Relaxed structures: Ba2Sn3O8

Biaxial strain was applied to Ba2Sn3O8 in the (001) plane. Positive strain is tensile. Indices refer to the conventional cell of the ordered crystal (C2/m). The atoms and the rest of the lattice relaxed, so that the only stress is the imposed one.

Ba2Sn3O8 (C2/m), relaxed in vdW-DF3-opt1 (Quantum ESPRESSO):
{"group": "C2/m", "cell": {"a": 12.558, "b": 6.518, "c": 5.497, "beta": 110.01}, "sites": [["Ba", "4i", 0.2184, 0.5, 0.1678], ["O", "4i", 0.0929, 0, 0.4034], ["O", "4i", 0.1058, 0.5, 0.4818], ["O", "8j", 0.0944, 0.217, 0.8862], ["Sn", "2a", 0, 0, 0], ["Sn", "4h", 0, 0.2597, 0.5]]}

Ba2Sn3O8 (C2/m), relaxed in vdW-DF-cx (VASP):
{"group": "C2/m", "cell": {"a": 12.536, "b": 6.496, "c": 5.495, "beta": 109.98}, "sites": [["Ba", "4i", 0.2183, 0.5, 0.1676], ["O", "4i", 0.0931, 0, 0.404], ["O", "4i", 0.1062, 0.5, 0.4803], ["O", "8j", 0.095, 0.2178, 0.8871], ["Sn", "2a", 0, 0, 0], ["Sn", "4h", 0, 0.2594, 0.5]]}

Ba2Sn3O8 (C2/m), relaxed in r2SCAN+D3(BJ)-ATM (our DFT code):
{"group": "C2/m", "cell": {"a": 12.583, "b": 6.475, "c": 5.466, "beta": 109.99}, "sites": [["Ba", "4i", 0.2181, 0.5, 0.1681], ["O", "4i", 0.0917, 0, 0.4032], ["O", "4i", 0.104, 0.5, 0.4794], ["O", "8j", 0.0931, 0.2171, 0.8855], ["Sn", "2a", 0, 0, 0], ["Sn", "4h", 0, 0.2594, 0.5]]}

Ba2Sn3O8 (C2/m), relaxed in HISS (our DFT code):
{"group": "C2/m", "cell": {"a": 12.559, "b": 6.443, "c": 5.431, "beta": 110.04}, "sites": [["Ba", "4i", 0.218, 0.5, 0.1681], ["O", "4i", 0.09, 0, 0.4028], ["O", "4i", 0.1015, 0.5, 0.4751], ["O", "8j", 0.0921, 0.2159, 0.884], ["Sn", "2a", 0, 0, 0], ["Sn", "4h", 0, 0.2594, 0.5]]}

Ba2Sn3O8 (C2/m), relaxed in PBEsol+D3 (SIESTA):
{"group": "C2/m", "cell": {"a": 12.468, "b": 6.535, "c": 5.514, "beta": 109.87}, "sites": [["Ba", "4i", 0.2189, 0.5, 0.1659], ["O", "4i", 0.0944, 0, 0.4043], ["O", "4i", 0.1081, 0.5, 0.4833], ["O", "8j", 0.0966, 0.2173, 0.8874], ["Sn", "2a", 0, 0, 0], ["Sn", "4h", 0, 0.2594, 0.5]]}

Ba2Sn3O8 (C2/m), -1.5% biaxial strain in the (001) plane, relaxed in HSE06 (our DFT code):
{"group": "C2/m", "cell": {"a": 12.413, "b": 6.385, "c": 5.522, "beta": 109.34}, "sites": [["Ba", "4i", 0.2177, 0.5, 0.1692], ["O", "4i", 0.0921, 0, 0.4002], ["O", "4i", 0.1042, 0.5, 0.4761], ["O", "8j", 0.0928, 0.2183, 0.881], ["Sn", "2a", 0, 0, 0], ["Sn", "4h", 0, 0.2582, 0.5]]}

Ba2Sn3O8 (C2/m), -1.5% biaxial strain in the (001) plane, relaxed in PBEsol (our DFT code):
{"group": "C2/m", "cell": {"a": 12.327, "b": 6.397, "c": 5.539, "beta": 109.35}, "sites": [["Ba", "4i", 0.218, 0.5, 0.1687], ["O", "4i", 0.0941, 0, 0.4009], ["O", "4i", 0.1068, 0.5, 0.4788], ["O", "8j", 0.0947, 0.2192, 0.8824], ["Sn", "2a", 0, 0, 0], ["Sn", "4h", 0, 0.2583, 0.5]]}

Ba2Sn3O8 (C2/m), -1.5% biaxial strain in the (001) plane, relaxed in r2SCAN (our DFT code):
{"group": "C2/m", "cell": {"a": 12.438, "b": 6.392, "c": 5.535, "beta": 109.3}, "sites": [["Ba", "4i", 0.218, 0.5, 0.1695], ["O", "4i", 0.0927, 0, 0.4002], ["O", "4i", 0.1053, 0.5, 0.4795], ["O", "8j", 0.0927, 0.2188, 0.8812], ["Sn", "2a", 0, 0, 0], ["Sn", "4h", 0, 0.2582, 0.5]]}

Ba2Sn3O8 (C2/m), -1.5% biaxial strain in the (001) plane, relaxed in r2SCAN+D3(BJ)-ATM (our DFT code):
{"group": "C2/m", "cell": {"a": 12.395, "b": 6.378, "c": 5.526, "beta": 109.29}, "sites": [["Ba", "4i", 0.2182, 0.5, 0.1697], ["O", "4i", 0.093, 0, 0.4002], ["O", "4i", 0.1059, 0.5, 0.4805], ["O", "8j", 0.0928, 0.2191, 0.8813], ["Sn", "2a", 0, 0, 0], ["Sn", "4h", 0, 0.2583, 0.5]]}

Ba2Sn3O8 (C2/m), -1.5% biaxial strain in the (001) plane, relaxed in HISS (our DFT code):
{"group": "C2/m", "cell": {"a": 12.371, "b": 6.346, "c": 5.489, "beta": 109.31}, "sites": [["Ba", "4i", 0.2183, 0.5, 0.1695], ["O", "4i", 0.0912, 0, 0.3999], ["O", "4i", 0.1033, 0.5, 0.4757], ["O", "8j", 0.0919, 0.2178, 0.88], ["Sn", "2a", 0, 0, 0], ["Sn", "4h", 0, 0.2582, 0.5]]}

Ba2Sn3O8 (C2/m), -0.75% biaxial strain in the (001) plane, relaxed in HSE06 (our DFT code):
{"group": "C2/m", "cell": {"a": 12.507, "b": 6.434, "c": 5.492, "beta": 109.7}, "sites": [["Ba", "4i", 0.2176, 0.5, 0.1686], ["O", "4i", 0.0915, 0, 0.4016], ["O", "4i", 0.1033, 0.5, 0.4757], ["O", "8j", 0.0929, 0.2173, 0.883], ["Sn", "2a", 0, 0, 0], ["Sn", "4h", 0, 0.2587, 0.5]]}

Ba2Sn3O8 (C2/m), -0.75% biaxial strain in the (001) plane, relaxed in PBEsol (our DFT code):
{"group": "C2/m", "cell": {"a": 12.42, "b": 6.446, "c": 5.507, "beta": 109.69}, "sites": [["Ba", "4i", 0.218, 0.5, 0.168], ["O", "4i", 0.0934, 0, 0.4024], ["O", "4i", 0.1057, 0.5, 0.4779], ["O", "8j", 0.0948, 0.2181, 0.8845], ["Sn", "2a", 0, 0, 0], ["Sn", "4h", 0, 0.2589, 0.5]]}

Ba2Sn3O8 (C2/m), -0.75% biaxial strain in the (001) plane, relaxed in r2SCAN (our DFT code):
{"group": "C2/m", "cell": {"a": 12.533, "b": 6.441, "c": 5.504, "beta": 109.64}, "sites": [["Ba", "4i", 0.218, 0.5, 0.1688], ["O", "4i", 0.092, 0, 0.4017], ["O", "4i", 0.1044, 0.5, 0.4788], ["O", "8j", 0.0928, 0.2178, 0.8832], ["Sn", "2a", 0, 0, 0], ["Sn", "4h", 0, 0.2588, 0.5]]}

Ba2Sn3O8 (C2/m), -0.75% biaxial strain in the (001) plane, relaxed in r2SCAN+D3(BJ)-ATM (our DFT code):
{"group": "C2/m", "cell": {"a": 12.49, "b": 6.427, "c": 5.495, "beta": 109.62}, "sites": [["Ba", "4i", 0.2182, 0.5, 0.1689], ["O", "4i", 0.0923, 0, 0.4016], ["O", "4i", 0.1049, 0.5, 0.4797], ["O", "8j", 0.093, 0.2181, 0.8834], ["Sn", "2a", 0, 0, 0], ["Sn", "4h", 0, 0.2588, 0.5]]}

Ba2Sn3O8 (C2/m), -0.75% biaxial strain in the (001) plane, relaxed in HISS (our DFT code):
{"group": "C2/m", "cell": {"a": 12.465, "b": 6.395, "c": 5.46, "beta": 109.66}, "sites": [["Ba", "4i", 0.2182, 0.5, 0.1688], ["O", "4i", 0.0906, 0, 0.4013], ["O", "4i", 0.1024, 0.5, 0.4752], ["O", "8j", 0.092, 0.2168, 0.882], ["Sn", "2a", 0, 0, 0], ["Sn", "4h", 0, 0.2588, 0.5]]}

Ba2Sn3O8 (C2/m), +0.75% biaxial strain in the (001) plane, relaxed in HSE06 (our DFT code):
{"group": "C2/m", "cell": {"a": 12.696, "b": 6.531, "c": 5.437, "beta": 110.49}, "sites": [["Ba", "4i", 0.2171, 0.5, 0.1674], ["O", "4i", 0.0905, 0, 0.4049], ["O", "4i", 0.1016, 0.5, 0.4759], ["O", "8j", 0.0929, 0.2155, 0.8872], ["Sn", "2a", 0, 0, 0], ["Sn", "4h", 0, 0.2599, 0.5]]}

Ba2Sn3O8 (C2/m), +0.75% biaxial strain in the (001) plane, relaxed in PBEsol (our DFT code):
{"group": "C2/m", "cell": {"a": 12.608, "b": 6.543, "c": 5.447, "beta": 110.42}, "sites": [["Ba", "4i", 0.2177, 0.5, 0.1663], ["O", "4i", 0.0923, 0, 0.4056], ["O", "4i", 0.104, 0.5, 0.4773], ["O", "8j", 0.095, 0.2162, 0.8889], ["Sn", "2a", 0, 0, 0], ["Sn", "4h", 0, 0.2601, 0.5]]}

Ba2Sn3O8 (C2/m), +0.75% biaxial strain in the (001) plane, relaxed in r2SCAN (our DFT code):
{"group": "C2/m", "cell": {"a": 12.722, "b": 6.539, "c": 5.447, "beta": 110.4}, "sites": [["Ba", "4i", 0.2176, 0.5, 0.1672], ["O", "4i", 0.0909, 0, 0.4048], ["O", "4i", 0.1027, 0.5, 0.4787], ["O", "8j", 0.0929, 0.216, 0.8876], ["Sn", "2a", 0, 0, 0], ["Sn", "4h", 0, 0.2599, 0.5]]}

Ba2Sn3O8 (C2/m), +0.75% biaxial strain in the (001) plane, relaxed in r2SCAN+D3(BJ)-ATM (our DFT code):
{"group": "C2/m", "cell": {"a": 12.678, "b": 6.524, "c": 5.437, "beta": 110.37}, "sites": [["Ba", "4i", 0.2179, 0.5, 0.1673], ["O", "4i", 0.0911, 0, 0.4049], ["O", "4i", 0.1032, 0.5, 0.4793], ["O", "8j", 0.0931, 0.2162, 0.8877], ["Sn", "2a", 0, 0, 0], ["Sn", "4h", 0, 0.26, 0.5]]}

Ba2Sn3O8 (C2/m), +0.75% biaxial strain in the (001) plane, relaxed in HISS (our DFT code):
{"group": "C2/m", "cell": {"a": 12.654, "b": 6.491, "c": 5.405, "beta": 110.44}, "sites": [["Ba", "4i", 0.2177, 0.5, 0.1675], ["O", "4i", 0.0895, 0, 0.4044], ["O", "4i", 0.1007, 0.5, 0.4754], ["O", "8j", 0.0921, 0.2151, 0.8861], ["Sn", "2a", 0, 0, 0], ["Sn", "4h", 0, 0.2599, 0.5]]}

Ba2Sn3O8 (C2/m), +1.5% biaxial strain in the (001) plane, relaxed in HSE06 (our DFT code):
{"group": "C2/m", "cell": {"a": 12.791, "b": 6.579, "c": 5.412, "beta": 110.92}, "sites": [["Ba", "4i", 0.2167, 0.5, 0.1667], ["O", "4i", 0.09, 0, 0.4066], ["O", "4i", 0.101, 0.5, 0.4766], ["O", "8j", 0.0929, 0.2148, 0.8895], ["Sn", "2a", 0, 0, 0], ["Sn", "4h", 0, 0.2605, 0.5]]}

Ba2Sn3O8 (C2/m), +1.5% biaxial strain in the (001) plane, relaxed in PBEsol (our DFT code):
{"group": "C2/m", "cell": {"a": 12.702, "b": 6.592, "c": 5.419, "beta": 110.82}, "sites": [["Ba", "4i", 0.2174, 0.5, 0.1655], ["O", "4i", 0.0918, 0, 0.4074], ["O", "4i", 0.1032, 0.5, 0.4775], ["O", "8j", 0.095, 0.2154, 0.8911], ["Sn", "2a", 0, 0, 0], ["Sn", "4h", 0, 0.2607, 0.5]]}

Ba2Sn3O8 (C2/m), +1.5% biaxial strain in the (001) plane, relaxed in r2SCAN (our DFT code):
{"group": "C2/m", "cell": {"a": 12.817, "b": 6.587, "c": 5.42, "beta": 110.81}, "sites": [["Ba", "4i", 0.2173, 0.5, 0.1664], ["O", "4i", 0.0904, 0, 0.4066], ["O", "4i", 0.102, 0.5, 0.4792], ["O", "8j", 0.0929, 0.2152, 0.8898], ["Sn", "2a", 0, 0, 0], ["Sn", "4h", 0, 0.2605, 0.5]]}

Ba2Sn3O8 (C2/m), +1.5% biaxial strain in the (001) plane, relaxed in vdW-DF3-opt1 (Quantum ESPRESSO):
{"group": "C2/m", "cell": {"a": 12.746, "b": 6.615, "c": 5.438, "beta": 110.75}, "sites": [["Ba", "4i", 0.2182, 0.5, 0.1658], ["O", "4i", 0.0918, 0, 0.4068], ["O", "4i", 0.1041, 0.5, 0.4814], ["O", "8j", 0.0946, 0.2152, 0.8907], ["Sn", "2a", 0, 0, 0], ["Sn", "4h", 0, 0.2609, 0.5]]}

Ba2Sn3O8 (C2/m), +1.5% biaxial strain in the (001) plane, relaxed in vdW-DF-cx (VASP):
{"group": "C2/m", "cell": {"a": 12.724, "b": 6.593, "c": 5.437, "beta": 110.74}, "sites": [["Ba", "4i", 0.218, 0.5, 0.1657], ["O", "4i", 0.0919, 0, 0.4077], ["O", "4i", 0.1045, 0.5, 0.4802], ["O", "8j", 0.0952, 0.2158, 0.8917], ["Sn", "2a", 0, 0, 0], ["Sn", "4h", 0, 0.2606, 0.5]]}

Ba2Sn3O8 (C2/m), +1.5% biaxial strain in the (001) plane, relaxed in r2SCAN+D3(BJ)-ATM (our DFT code):
{"group": "C2/m", "cell": {"a": 12.773, "b": 6.572, "c": 5.41, "beta": 110.77}, "sites": [["Ba", "4i", 0.2176, 0.5, 0.1664], ["O", "4i", 0.0906, 0, 0.4067], ["O", "4i", 0.1024, 0.5, 0.4797], ["O", "8j", 0.0932, 0.2153, 0.89], ["Sn", "2a", 0, 0, 0], ["Sn", "4h", 0, 0.2606, 0.5]]}

Ba2Sn3O8 (C2/m), +1.5% biaxial strain in the (001) plane, relaxed in HISS (our DFT code):
{"group": "C2/m", "cell": {"a": 12.748, "b": 6.54, "c": 5.379, "beta": 110.86}, "sites": [["Ba", "4i", 0.2174, 0.5, 0.1669], ["O", "4i", 0.0891, 0, 0.4061], ["O", "4i", 0.1, 0.5, 0.476], ["O", "8j", 0.092, 0.2143, 0.8883], ["Sn", "2a", 0, 0, 0], ["Sn", "4h", 0, 0.2605, 0.5]]}

Ba2Sn3O8 (C2/m), +1.5% biaxial strain in the (001) plane, relaxed in PBEsol+D3 (SIESTA):
{"group": "C2/m", "cell": {"a": 12.654, "b": 6.633, "c": 5.453, "beta": 110.59}, "sites": [["Ba", "4i", 0.2187, 0.5, 0.1635], ["O", "4i", 0.0932, 0, 0.4079], ["O", "4i", 0.1064, 0.5, 0.4831], ["O", "8j", 0.0968, 0.2153, 0.892], ["Sn", "2a", 0, 0, 0], ["Sn", "4h", 0, 0.2607, 0.5]]}

Ba2Sn3O8 (C2/m), +1.5% biaxial strain in the (001) plane, other dimensions held, relaxed in HSE06 (our DFT code):
{"group": "C2/m", "cell": {"a": 12.791, "b": 6.579, "c": 5.474, "beta": 110.36}, "sites": [["Ba", "4i", 0.216, 0.5, 0.1665], ["O", "4i", 0.0897, 0, 0.4038], ["O", "4i", 0.1003, 0.5, 0.4736], ["O", "8j", 0.0923, 0.2151, 0.8857], ["Sn", "2a", 0, 0, 0], ["Sn", "4h", 0, 0.2596, 0.5]]}

Ba2Sn3O8 (C2/m), +1.5% biaxial strain in the (001) plane, other dimensions held, relaxed in PBEsol (our DFT code):
{"group": "C2/m", "cell": {"a": 12.702, "b": 6.592, "c": 5.486, "beta": 110.32}, "sites": [["Ba", "4i", 0.2168, 0.5, 0.1656], ["O", "4i", 0.0915, 0, 0.4047], ["O", "4i", 0.1025, 0.5, 0.4745], ["O", "8j", 0.0944, 0.2157, 0.8874], ["Sn", "2a", 0, 0, 0], ["Sn", "4h", 0, 0.2598, 0.5]]}

Ba2Sn3O8 (C2/m), +1.5% biaxial strain in the (001) plane, other dimensions held, relaxed in r2SCAN (our DFT code):
{"group": "C2/m", "cell": {"a": 12.817, "b": 6.587, "c": 5.485, "beta": 110.29}, "sites": [["Ba", "4i", 0.2166, 0.5, 0.1664], ["O", "4i", 0.0901, 0, 0.4039], ["O", "4i", 0.1013, 0.5, 0.4763], ["O", "8j", 0.0923, 0.2155, 0.886], ["Sn", "2a", 0, 0, 0], ["Sn", "4h", 0, 0.2597, 0.5]]}

Ba2Sn3O8 (C2/m), +1.5% biaxial strain in the (001) plane, other dimensions held, relaxed in r2SCAN+D3(BJ)-ATM (our DFT code):
{"group": "C2/m", "cell": {"a": 12.773, "b": 6.572, "c": 5.475, "beta": 110.26}, "sites": [["Ba", "4i", 0.2169, 0.5, 0.1666], ["O", "4i", 0.0904, 0, 0.4039], ["O", "4i", 0.1017, 0.5, 0.4768], ["O", "8j", 0.0925, 0.2157, 0.8862], ["Sn", "2a", 0, 0, 0], ["Sn", "4h", 0, 0.2597, 0.5]]}

Ba2Sn3O8 (C2/m), +1.5% biaxial strain in the (001) plane, other dimensions held, relaxed in HISS (our DFT code):
{"group": "C2/m", "cell": {"a": 12.748, "b": 6.54, "c": 5.441, "beta": 110.32}, "sites": [["Ba", "4i", 0.2167, 0.5, 0.1668], ["O", "4i", 0.0888, 0, 0.4033], ["O", "4i", 0.0994, 0.5, 0.4732], ["O", "8j", 0.0914, 0.2145, 0.8845], ["Sn", "2a", 0, 0, 0], ["Sn", "4h", 0, 0.2597, 0.5]]}
